Relaxed structures: amorphous SiO2/HfO2 with an oxide layer of 75% Nd and 25% Ti

Each slab has the added oxide between SiO2 below and HfO2 above. Learned potentials melted, quenched and relaxed it. DFT then relaxed only its middle, for up to 12 steps.

A slab (Hf24Nd6O109Si24Ti2), relaxed in r2SCAN:
165
Lattice="10.5 0 0 0 10.5 0 0 0 29" pbc="T T F"
O 4.413 2.258 5.044
O 3.94 5.146 5.094
O 2.058 3.404 5.233
O 4.41 7.723 5.348
O 5.436 10.142 5.435
O 2.868 0.084 5.505
O 1.858 6.798 5.503
Si 3.628 3.621 5.578
O 9.622 7.086 5.552
O 0.536 1.276 5.741
O 7.02 7.79 5.71
Si 4.308 0.776 5.793
Si 3.434 6.524 5.83
O 0.703 9.109 5.922
Si 5.616 8.594 5.999
O 10.113 3.799 6.074
Si 0.883 2.815 6.162
O 7.891 5.193 6.183
Si 0.564 7.515 6.18
Si 1.424 10.497 6.241
Si 8.194 6.815 6.303
Si 8.693 3.921 6.847
O 8.135 2.381 6.895
O 3.928 3.719 7.167
O 4.317 1.161 7.384
O 3.536 6.479 7.44
O 5.439 8.671 7.616
O 1.507 2.741 7.678
O 0.491 7.145 7.776
O 1.609 0.13 7.863
O 6.822 0.281 7.912
O 8.406 7.182 7.884
Si 4.563 2.6 8.121
Si 7.302 1.797 8.179
O 6.127 2.892 8.219
O 8.848 4.271 8.408
Si 1.221 1.483 8.665
O 10.13 1.57 8.839
Si 9.74 7.282 8.823
Si 6.03 9.64 8.766
Si 3.99 6.994 8.861
O 5.275 6.394 9.512
O 9.801 8.766 9.469
O 3.98 2.767 9.592
O 2.971 7.922 9.632
O 7.819 1.737 9.716
O 7.093 8.898 9.715
O 4.801 10.082 9.711
O 9.746 6.1 9.948
Si 8.88 4.699 9.959
O 1.914 1.446 10.105
Si 9.347 1.833 10.227
O 7.394 5.032 10.468
O 9.525 3.39 10.741
Si 3.124 2.253 10.892
Si 6.083 5.861 10.937
Si 10.022 9.428 10.947
O 9.788 0.544 11.116
Si 2.434 8.123 11.251
Si 7.162 8.702 11.332
O 1.044 8.982 11.277
Si 4.659 10.203 11.351
O 4.094 1.16 11.662
O 6.594 7.237 11.653
O 5.053 5.097 11.81
O 8.731 8.82 11.811
O 2.567 3.34 11.864
O 2.415 6.718 11.904
O 3.61 9.086 11.936
O 6.134 9.818 11.95
Nd 3.302 5 13.232
O 8.066 0.157 13.782
O 6.728 2.817 13.992
O 0.168 9.197 14.041
O 8.445 7.347 14.165
Ti 8.922 9.059 14.23
O 4.056 2.93 14.672
O 5.435 5.129 14.653
Ti 7.346 1.323 14.913
Si 5.562 3.545 14.858
O 2.323 6.462 14.871
Nd 3.332 8.508 15.01
O 2.682 0.404 15.171
O 5.777 0.482 15.435
Nd 0.18 6.913 15.608
Nd 7.03 6.448 15.71
Nd 0.406 0.332 15.863
O 9.029 5.36 15.935
Hf 4.125 1.323 16.045
O 8.79 1.751 15.952
O 5.303 8.136 16.099
O 9.098 9.09 16.13
O 5.902 3.037 16.407
O 1.614 8.802 16.366
Nd 9.053 3.645 17.371
O 0.583 2.239 17.662
O 4.034 10.4 17.712
O 3.58 2.424 17.773
O 7.298 7.548 17.822
O 0.505 4.928 17.879
O 6.95 4.912 17.895
O 3.632 4.961 18.045
O 0.058 7.544 17.956
Hf 5.47 8.761 18.008
O 7.157 10.106 18.037
O 3.556 7.835 18.112
O 0.133 10.158 18.104
Hf 5.292 3.798 18.241
Hf 8.871 8.845 18.256
Hf 1.964 3.62 18.409
Hf 1.766 8.716 18.381
O 8.817 2.043 19.232
O 5.615 2.133 19.326
Hf 3.744 0.939 19.462
Hf 0.139 1.125 19.468
Hf 0.084 6.137 19.517
Hf 7.234 6.198 19.498
Hf 7.216 0.863 19.572
Hf 3.663 6.356 19.554
O 5.491 7.361 19.57
O 1.962 2.147 19.812
O 1.809 7.306 19.827
O 8.889 7.411 19.767
O 8.939 4.87 19.895
O 2.087 10.121 19.86
O 1.92 4.824 20.03
O 5.404 4.862 20.002
O 5.361 10.129 19.975
O 8.934 10.102 19.988
O 0.181 0.76 21.628
O 3.682 0.758 21.626
O 7.183 0.758 21.626
O 0.181 6.011 21.636
O 3.681 6.009 21.63
O 7.186 6.007 21.633
O 0.184 3.485 21.828
O 3.682 3.484 21.826
O 7.185 3.482 21.826
O 0.184 8.733 21.825
O 3.684 8.732 21.823
O 7.188 8.731 21.825
Hf 1.933 4.599 22.119
Hf 5.435 4.596 22.117
Hf 8.934 4.598 22.12
Hf 1.934 9.847 22.111
Hf 5.436 9.845 22.11
Hf 8.935 9.847 22.112
Hf 0.183 2.011 23.214
Hf 3.683 2.008 23.212
Hf 7.184 2.008 23.212
Hf 0.184 7.263 23.218
Hf 3.684 7.261 23.214
Hf 7.186 7.261 23.216
O 1.936 0.716 23.581
O 5.434 0.717 23.58
O 8.931 0.715 23.585
O 1.932 3.157 23.642
O 5.434 3.157 23.64
O 8.934 3.156 23.642
O 1.939 5.967 23.59
O 5.431 5.968 23.585
O 8.932 5.965 23.594
O 1.933 8.409 23.638
O 5.436 8.409 23.637
O 8.936 8.408 23.641

A slab (Hf24Nd6O109Si24Ti2), relaxed in r2SCAN:
165
Lattice="10.5 0 0 0 10.5 0 0 0 30" pbc="T T F"
O 0.461 9.756 5.483
O 0.655 1.933 5.588
O 9.621 7.134 5.678
O 3.019 0.403 5.916
O 9.746 4.379 5.982
Si 1.363 0.512 6.092
Si 9.87 8.713 6.177
O 8.379 9.39 6.167
Si 10.28 2.947 6.573
Si 9.252 5.818 6.626
O 5.738 10.232 6.596
O 7.651 5.815 7.032
O 3.642 8.702 7.034
Si 4.124 10.233 6.973
O 8.962 2.128 7.111
O 4.944 6.432 7.11
Si 7.14 9.61 7.224
O 2.16 6.698 7.573
O 0.056 8.493 7.63
O 1.25 0.537 7.709
Si 3.674 7.267 7.745
Si 6.43 6.566 7.824
O 0.745 3.134 7.889
O 6.796 8.162 7.887
O 10.139 5.967 7.982
Si 0.728 7.141 8.225
O 7.773 0.113 8.337
O 4.055 0.388 8.467
Si 8.644 1.46 8.563
Si 0.999 1.764 8.745
O 6.143 5.999 9.346
O 3.961 7.389 9.34
O 10.053 1.429 9.448
O 7.593 2.259 9.512
O 0.946 7.412 9.793
Si 3.227 0.444 9.875
O 2.152 1.755 9.861
O 2.334 9.63 9.932
Si 5.275 7.056 10.257
O 6.155 8.407 10.48
Si 1.471 8.562 10.815
Si 7.137 1.874 11.049
O 4.046 0.665 11.237
O 6.676 0.307 11.288
O 5.711 2.66 11.345
O 0.182 9.457 11.351
O 4.938 6.451 11.708
Si 6.702 9.267 11.745
O 8.408 2.173 11.952
Nd 0.111 2.302 12.069
O 2.278 8.009 12.052
Si 4.592 1.86 12.24
O 8.222 9.002 12.17
O 0.383 4.462 12.371
O 10.012 7.236 12.646
Si 9.767 8.82 12.552
O 3.221 2.579 12.784
O 5.801 8.631 12.988
Si 5.378 7.036 13.174
Ti 10.466 5.73 13.522
O 5.381 1.46 13.607
O 6.653 6.122 13.655
O 7.119 3.398 13.936
O 10.199 9.601 13.92
O 0.908 2.063 14.114
Si 2.536 1.976 14.218
Nd 2.505 8.697 14.196
O 2.934 0.427 14.326
O 4.209 6.968 14.262
Si 7.386 4.902 14.441
O 7.638 0.675 14.529
Si 6.635 1.932 14.524
O 8.947 5.247 14.508
O 1.176 6.278 14.768
Ti 9.04 10.266 15.331
O 2.876 2.957 15.471
O 6.679 4.936 15.939
Nd 3.206 5.284 15.895
O 6.266 2.283 16.083
O 9.731 0.95 16.347
O 8.679 8.718 16.29
O 2.531 7.876 16.403
Si 6.275 3.652 16.935
Nd 1.112 2.132 17.017
Nd 0.182 7.039 17.047
Nd 6.951 7.353 17.082
O 4.801 4.074 17.45
O 1.52 5.074 17.363
O 4.621 6.722 17.385
O 1.702 0.073 17.49
O 8.719 5.976 17.468
Si 3.712 8.078 17.496
O 4.835 9.262 17.491
O 7.161 3.653 18.293
O 2.599 2.913 18.9
O 2.878 8.255 18.899
O 10.289 3.516 18.983
O 7.098 8.692 19.038
O 10.299 8.719 19.035
O 6.937 0.747 19.208
Hf 8.696 4.893 19.206
O 6.762 6.058 19.192
O 10.269 0.805 19.27
Hf 5.106 4.893 19.319
O 10.484 6.08 19.285
Hf 1.531 10.027 19.332
Hf 1.539 4.648 19.444
Hf 5.269 10.045 19.354
O 3.463 0.399 19.465
O 3.318 5.679 19.467
Hf 8.673 9.993 19.585
O 5.109 3.235 20.419
Hf 3.204 2.05 20.626
O 5.039 8.507 20.616
Hf 6.825 2.088 20.744
Hf 10.274 2.236 20.714
O 8.426 3.333 20.699
Hf 6.874 7.4 20.744
Hf 3.248 7.307 20.755
Hf 10.399 7.458 20.774
O 1.608 8.568 20.981
O 8.63 8.619 21.049
O 1.536 0.811 21.101
O 1.481 3.346 21.068
O 8.578 6.055 21.052
O 5.21 0.782 21.202
O 8.574 0.797 21.206
O 1.568 6.04 21.212
O 5.154 6.043 21.191
O 3.333 1.939 22.843
O 6.835 1.94 22.844
O 10.336 1.938 22.846
O 3.336 7.189 22.841
O 6.838 7.191 22.84
O 10.338 7.19 22.84
O 3.336 4.662 23.039
O 6.833 4.662 23.038
O 10.333 4.662 23.04
O 3.335 9.912 23.036
O 6.837 9.914 23.038
O 10.335 9.911 23.04
Hf 1.585 0.526 23.328
Hf 5.086 0.527 23.326
Hf 8.587 0.527 23.329
Hf 1.585 5.776 23.324
Hf 5.085 5.778 23.325
Hf 8.583 5.776 23.326
Hf 3.335 3.19 24.428
Hf 6.833 3.19 24.428
Hf 10.334 3.19 24.43
Hf 3.335 8.44 24.426
Hf 6.836 8.441 24.426
Hf 10.335 8.438 24.427
O 1.585 1.894 24.801
O 5.084 1.894 24.798
O 8.586 1.895 24.801
O 1.585 7.144 24.795
O 5.087 7.146 24.796
O 8.585 7.145 24.797
O 1.585 4.336 24.851
O 5.085 4.336 24.853
O 8.581 4.336 24.854
O 1.586 9.585 24.854
O 5.085 9.586 24.85
O 8.584 9.587 24.855

A slab (Hf24Nd6O109Si24Ti2), relaxed in r2SCAN:
165
Lattice="10.5 0 0 0 10.5 0 0 0 29" pbc="T T F"
O 3.448 8.718 5.021
O 0.634 7.739 5.176
O 6.03 9.548 5.151
O 8.596 8.468 5.509
O 4.009 0.845 5.617
Si 2.166 7.961 5.747
Si 4.506 9.771 5.732
O 7.993 0.663 5.782
O 9.42 3.087 5.901
Si 7.485 9.611 5.924
O 9.349 5.873 5.992
O 2.666 6.396 5.973
O 3.148 3.468 6.085
Si 9.773 7.464 6.065
O 10.472 0.589 6.167
Si 9.185 1.55 6.46
Si 3.411 1.947 6.68
Si 9.834 4.478 6.706
Si 2.521 4.906 6.681
O 0.948 4.583 6.855
O 1.863 9.152 6.861
Si 1.078 0.036 7.223
O 2.069 1.305 7.338
O 4.611 9.432 7.33
O 7.209 9.273 7.486
O 10.144 7.732 7.642
O 4.399 2.02 7.977
O 3.348 5.159 8.038
O 8.902 1.745 8.061
O 9.188 4.302 8.195
Si 5.838 8.989 8.284
O 0.243 10.16 8.562
O 5.655 7.423 8.673
Si 10.42 8.619 8.945
Si 9.128 2.982 9.113
O 1.136 7.754 9.513
Si 4.18 2.019 9.571
Si 3.63 4.982 9.626
O 7.648 5.66 9.661
O 5.527 9.744 9.683
Si 6.31 6.504 9.895
O 3.37 0.684 10.046
O 10.484 2.938 10.003
O 3.457 3.401 10.048
O 5.124 5.339 10.024
O 9.299 8.89 10.083
O 5.622 1.901 10.279
O 7.962 2.88 10.282
O 2.638 5.904 10.562
O 3.286 8.532 10.628
Si 4.183 9.874 10.582
Si 2.102 7.431 10.731
O 7.749 0.283 11.04
Si 7.03 1.749 11.026
Si 9.199 10.063 11.214
O 10.331 0.709 11.303
O 6.575 7.071 11.394
Si 0.233 2.295 11.499
Nd 7.75 5.102 11.878
O 1.702 2.544 12.021
O 1.192 7.609 12.07
O 4.614 10.156 12.124
O 6.754 2.088 12.582
O 9.684 3.011 12.584
O 9.381 9.19 12.594
O 9.2 6.714 12.841
Si 10.329 7.84 12.916
O 4.664 7.608 13.062
Nd 3.259 3.422 13.303
O 5.613 4.912 13.299
Si 4.35 9.159 13.415
Si 4.827 6.22 13.88
Ti 6.505 0.864 14.04
O 2.868 9.287 14.005
O 3.296 5.691 14.086
Ti 9.853 3.744 14.324
O 8.388 4.812 14.348
Nd 7.663 8.212 14.413
O 5.615 9.648 14.368
O 0.216 8.114 14.478
O 8.036 0.088 14.63
O 1.098 4.375 14.577
O 2.943 1.784 14.669
O 6.004 2.039 15.161
O 5.758 6.639 15.197
Hf 1.682 8.923 15.555
Nd 6.622 4.182 15.657
O 0.924 0.391 15.791
O 9.519 2.813 15.857
Hf 2.316 5.301 15.892
Si 2.355 1.194 16.005
O 3.94 4.127 16.005
O 2.665 7.263 16.116
O 8.563 8.164 16.461
O 3.222 10.342 16.468
Nd 9.164 0.422 16.684
O 2.415 2.23 17.295
O 7.674 2.39 17.418
O 0.423 5.269 17.43
Nd 4.684 7.04 17.384
O 8.28 5.301 17.504
O 0.536 8.625 17.469
O 5.854 9.006 17.647
O 5.699 4.942 17.701
Hf 9.594 7.014 17.71
Hf 9.364 3.522 17.887
O 5.115 1.72 17.968
O 10.373 1.811 18.018
Hf 4.116 3.517 18.039
O 3.007 5.413 17.974
Hf 4.324 10.293 18.18
O 3.328 8.471 18.621
O 7.985 0.069 18.809
Hf 1.415 1.807 19.243
Hf 6.836 1.843 19.164
O 8.267 7.249 19.194
O 2.725 0.281 19.272
Hf 1.516 5.178 19.279
Hf 6.965 5.278 19.254
Hf 7.016 8.89 19.3
Hf 1.51 8.973 19.259
O 2.732 3.46 19.523
O 8.119 3.556 19.534
O 0.561 7.041 19.607
O 5.713 6.986 19.64
O 5.569 3.616 19.725
O 0.193 3.71 19.652
O 0.32 0.032 19.799
O 5.614 0.007 19.807
O 1.499 1.828 21.382
O 6.749 1.818 21.383
O 1.501 5.316 21.376
O 6.751 5.32 21.38
O 1.501 8.819 21.381
O 6.752 8.814 21.382
O 4.224 1.817 21.575
O 9.472 1.822 21.573
O 4.226 5.317 21.573
O 9.475 5.32 21.569
O 4.225 8.816 21.573
O 9.477 8.822 21.575
Hf 0.089 0.073 21.865
Hf 5.34 0.067 21.866
Hf 0.092 3.571 21.863
Hf 5.341 3.569 21.865
Hf 0.092 7.069 21.86
Hf 5.344 7.067 21.866
Hf 2.755 1.819 22.964
Hf 8.006 1.819 22.966
Hf 2.756 5.316 22.961
Hf 8.009 5.318 22.963
Hf 2.757 8.816 22.963
Hf 8.007 8.817 22.964
O 1.463 0.074 23.335
O 6.712 0.068 23.335
O 1.464 3.575 23.338
O 6.715 3.571 23.335
O 1.465 7.068 23.332
O 6.716 7.069 23.339
O 3.903 0.065 23.388
O 9.153 0.07 23.391
O 3.906 3.567 23.389
O 9.156 3.569 23.388
O 3.905 7.066 23.389
O 9.157 7.067 23.385

A slab (Hf24Nd6O109Si24Ti2), relaxed in r2SCAN:
165
Lattice="10.5 0 0 0 10.5 0 0 0 29" pbc="T T F"
O 6.463 9.793 5.205
O 0.962 0.732 5.258
O 8.982 10.395 5.265
O 8.366 7.775 5.442
O 3.79 0.089 5.486
O 9.45 2.54 5.506
O 7.145 3.904 5.585
O 9.337 5.275 5.815
Si 7.912 9.303 5.784
Si 9.97 1.032 5.866
O 4.889 5.607 5.889
O 4.597 8.189 5.933
Si 5.062 9.721 6.043
Si 2.286 0.317 6.122
O 4.737 3.018 6.129
Si 8.681 3.822 6.153
Si 5.747 4.28 6.32
Si 9.066 6.73 6.497
Si 4.341 6.861 6.794
O 0.046 7.358 6.827
O 1.889 9.407 6.834
O 2.49 1.681 6.996
O 2.732 6.909 7.139
Si 3.699 2.698 7.318
Si 1.471 7.931 7.391
O 7.829 9.237 7.417
O 9.979 0.842 7.482
O 5.452 10.163 7.582
O 8.748 3.639 7.773
O 8.011 6.479 7.757
O 3.157 4.156 7.859
O 6.177 4.528 7.871
O 5.326 6.929 8.103
O 4.516 2.015 8.537
O 0.675 4.201 8.497
Si 6.609 5.971 8.478
Si 6.807 9.943 8.472
Si 9.361 0.773 8.929
O 7.751 0.644 8.957
O 1.347 8.139 8.972
Si 9.725 3.723 9.091
Si 2.132 4.172 9.225
O 9.993 9.949 9.591
O 9.702 2.145 9.744
O 6.362 9.029 9.705
O 3.8 8.199 9.758
Si 5.229 2.435 10.016
O 2.224 2.666 10.001
Si 2.36 8.856 10.008
O 2.379 10.489 9.989
O 6.374 6.421 10.052
Si 5.387 7.816 10.181
O 9.326 4.656 10.305
O 2.091 5.325 10.317
O 6.736 2.252 10.431
Si 2.803 1.361 10.743
O 4.794 3.921 10.668
O 4.401 1.34 10.919
Si 10.222 9.235 11.012
O 9.267 7.971 11.261
O 1.325 8.649 11.315
Nd 0.225 5.917 11.606
O 5.133 7.988 11.753
Nd 8.174 1.632 12.04
O 10.055 10.397 12.099
Si 5.127 4.25 12.242
O 2.426 1.323 12.393
O 6.704 3.963 12.544
O 7.358 9.92 12.612
O 4.784 5.693 12.869
O 4.272 3.178 13.131
O 9.089 3.526 13.236
O 8.335 6.086 13.156
Si 4.822 7.305 13.184
Hf 8.421 8.121 13.221
Si 3.591 1.795 13.536
Si 7.866 4.582 13.543
O 1.109 5.159 13.564
O 10.457 7.933 13.637
Nd 1.274 9.944 13.642
O 4.555 0.553 13.879
O 3.418 7.748 13.872
O 6.15 7.86 13.99
O 10.488 1.151 14.268
Hf 6.279 9.993 14.337
O 7.369 1.2 14.804
Nd 0.32 3.401 14.828
O 2.675 2.065 14.902
O 8.303 9.236 14.907
Nd 1.465 6.852 14.981
O 7.359 4.408 15.061
Hf 9.254 0.423 15.599
O 0.576 9.529 15.878
O 5.854 9.45 16.237
O 9.225 2.39 16.262
Hf 7.229 2.745 16.29
O 0.341 5.272 16.282
O 5.2 3.008 16.402
Hf 3.489 2.174 16.77
O 3.085 4.078 17.448
O 1.506 7.307 17.467
O 9.356 0 17.569
O 4.043 0.323 17.573
Nd 5.256 5.255 17.645
O 4.283 7.564 17.618
O 9.431 7.345 17.688
O 7.419 4.131 17.813
Hf 0.163 8.973 17.784
Ti 5.197 9.207 17.825
O 7.041 1.434 17.906
Ti 0.213 5.87 17.981
O 1.905 1.837 18.134
O 0.189 3.955 18.51
O 6.819 9.194 18.835
O 6.543 6.4 18.952
Hf 8.099 0.361 19.099
Hf 2.875 7.382 19.119
O 1.625 9.314 19.079
Hf 2.872 0.432 19.244
Hf 2.247 3.829 19.223
Hf 8.777 3.829 19.156
Hf 8.033 7.484 19.223
O 1.512 5.797 19.379
O 3.945 5.594 19.592
O 9.267 5.751 19.643
O 9.223 1.997 19.732
O 3.775 2.271 19.718
O 4.092 9.184 19.655
O 9.362 9.152 19.676
O 2.824 0.418 21.317
O 8.078 0.424 21.303
O 2.825 3.907 21.324
O 8.078 3.919 21.303
O 2.828 7.405 21.317
O 8.08 7.417 21.301
O 0.102 0.42 21.513
O 5.348 0.419 21.501
O 0.103 3.918 21.516
O 5.35 3.917 21.507
O 0.106 7.42 21.508
O 5.351 7.416 21.497
Hf 4.23 2.167 21.803
Hf 9.487 2.17 21.795
Hf 4.233 5.666 21.802
Hf 9.488 5.67 21.791
Hf 4.235 9.166 21.794
Hf 9.49 9.169 21.792
Hf 1.57 0.415 22.904
Hf 6.819 0.42 22.886
Hf 1.568 3.914 22.908
Hf 6.822 3.92 22.888
Hf 1.57 7.415 22.902
Hf 6.821 7.419 22.883
O 0.418 2.167 23.332
O 2.861 2.16 23.281
O 5.67 2.169 23.322
O 8.109 2.173 23.26
O 0.417 5.67 23.328
O 2.86 5.664 23.276
O 5.67 5.673 23.322
O 8.11 5.673 23.255
O 0.419 9.167 23.329
O 2.862 9.161 23.265
O 5.67 9.169 23.316
O 8.109 9.17 23.253

A slab (Hf24Nd6O109Si24Ti2), relaxed in r2SCAN:
165
Lattice="10.5 0 0 0 10.5 0 0 0 30" pbc="T T F"
O 3.967 4.629 5.446
O 3.258 1.998 5.681
O 1.226 3.705 5.737
O 4.621 7.228 5.778
Si 2.859 3.557 6.04
O 6.643 5.344 6.109
Si 5.016 5.669 6.192
O 6.356 9.007 6.443
O 9.648 1.973 6.509
O 9.304 4.615 6.489
O 8.404 7.239 6.546
O 3.869 9.921 6.497
Si 10.417 3.417 6.719
Si 4.815 8.59 6.713
O 8.76 9.915 6.67
Si 3.644 0.997 6.928
Si 8.084 5.656 6.873
Si 7.81 8.662 7.075
Si 8.967 0.831 7.458
O 5.014 1.647 7.516
O 2.965 3.715 7.652
O 4.716 5.544 7.77
O 7.546 1.38 8.016
O 2.458 1.23 8.07
O 0.539 3.223 8.238
O 4.599 8.04 8.242
O 2.336 6.853 8.426
O 8.011 5.58 8.502
Si 2.073 2.758 8.604
Si 6.07 1.26 8.663
Si 3.93 6.607 8.668
O 7.625 8.585 8.708
O 9.85 0.458 8.752
O 5.637 10.237 9.032
O 10.43 6.488 9.226
O 0.984 8.976 9.318
Si 1.227 7.387 9.48
Si 9.078 5.761 9.703
Si 6.645 9.264 9.841
Si 0.156 10.223 9.963
O 6.118 2.014 10.113
O 2.466 3.126 10.078
O 9.457 4.288 10.227
O 4.247 6.191 10.205
O 1.008 0.868 10.736
O 5.879 8.199 10.768
O 7.338 10.287 10.909
O 8.418 6.536 10.981
O 1.739 6.974 10.96
O 9.957 9.429 11.245
Si 7.044 1.347 11.305
O 8.497 2.051 11.272
Si 5.042 6.984 11.383
Si 9.214 3.449 11.572
Nd 2.695 4.089 12.001
O 6.072 5.935 12.044
O 0.187 3.048 12.12
Si 0.998 1.59 12.225
Si 7.674 5.914 12.288
O 3.886 7.48 12.412
O 8.257 4.402 12.515
Si 2.245 7.327 12.465
Si 0.098 9.465 12.747
O 6.432 1.522 12.782
O 2.401 2.03 12.792
O 1.562 8.738 12.859
O 0.231 0.515 13.196
O 4.576 3.872 13.197
O 1.854 6.022 13.326
O 7.875 6.816 13.602
O 9.669 8.714 13.805
Ti 5.591 2.741 13.979
Si 8.792 7.691 14.663
O 4.714 1.551 15.013
O 10.392 3.412 14.984
O 6.488 3.814 15.301
Nd 0.885 5.329 15.393
Nd 6.109 10.096 15.522
O 9.473 6.571 15.582
O 7.762 8.468 15.617
O 5.181 7.804 16.015
O 7.491 1.489 16.236
Nd 6.942 6.17 16.427
O 2.381 6.798 16.47
Nd 10.002 2.188 16.654
Si 6.855 2.931 16.67
Nd 3.406 1.675 16.965
O 1.333 0.548 17.142
O 1.557 3.759 17.144
Ti 3.929 7.149 17.143
O 8.079 3.838 17.323
O 4.877 10.377 17.273
O 5.465 2.926 17.548
O 4.904 5.617 17.558
O 7.498 6.174 18.635
O 3.729 8.171 18.771
Hf 1.174 10.096 18.849
O 9.886 0.644 18.864
O 3.247 2.95 19.005
O 10.131 3.168 18.978
O 6.783 8.636 19.039
O 10.163 8.644 19.044
O 3.154 0.268 19.112
O 6.841 0.667 19.056
Hf 1.466 4.219 19.054
Hf 4.844 4.326 19.158
Hf 5.091 9.873 19.212
O 0.055 5.697 19.324
Hf 8.575 4.573 19.367
Hf 8.396 9.89 19.502
O 6.74 3.705 19.594
O 2.919 5.516 19.564
O 5.22 5.961 20.431
Hf 6.857 7.112 20.436
Hf 3.473 7.178 20.548
Hf 10.193 7.255 20.529
O 1.285 0.636 20.625
Hf 3.188 1.709 20.633
Hf 10.14 1.88 20.6
Hf 6.691 1.964 20.626
O 4.998 0.718 20.768
O 8.518 5.981 20.894
O 1.582 8.057 20.908
O 8.456 0.71 21.003
O 1.46 3.196 20.961
O 4.817 3.179 21.043
O 5.029 8.487 21.015
O 8.508 8.506 21.029
O 8.603 3.248 21.065
O 3.255 2.037 22.7
O 6.752 2.038 22.698
O 10.25 2.036 22.695
O 3.254 7.287 22.698
O 6.748 7.287 22.7
O 10.253 7.286 22.696
O 3.256 4.564 22.891
O 6.749 4.564 22.893
O 10.254 4.562 22.891
O 3.255 9.813 22.892
O 6.751 9.815 22.89
O 10.252 9.813 22.891
Hf 1.505 3.448 23.179
Hf 5.002 3.446 23.183
Hf 8.501 3.448 23.18
Hf 1.503 8.699 23.177
Hf 5.003 8.697 23.181
Hf 8.502 8.699 23.18
Hf 3.255 0.783 24.283
Hf 6.753 0.784 24.282
Hf 10.254 0.786 24.28
Hf 3.254 6.033 24.282
Hf 6.752 6.032 24.284
Hf 10.254 6.033 24.279
O 1.5 7.327 24.649
O 8.504 7.325 24.65
O 1.499 2.079 24.652
O 5.006 2.077 24.658
O 8.505 2.078 24.655
O 1.506 4.885 24.706
O 5.001 4.883 24.713
O 8.502 4.884 24.706
O 5.003 7.326 24.656
O 1.505 10.138 24.704
O 5.004 10.134 24.709
O 8.502 10.136 24.706
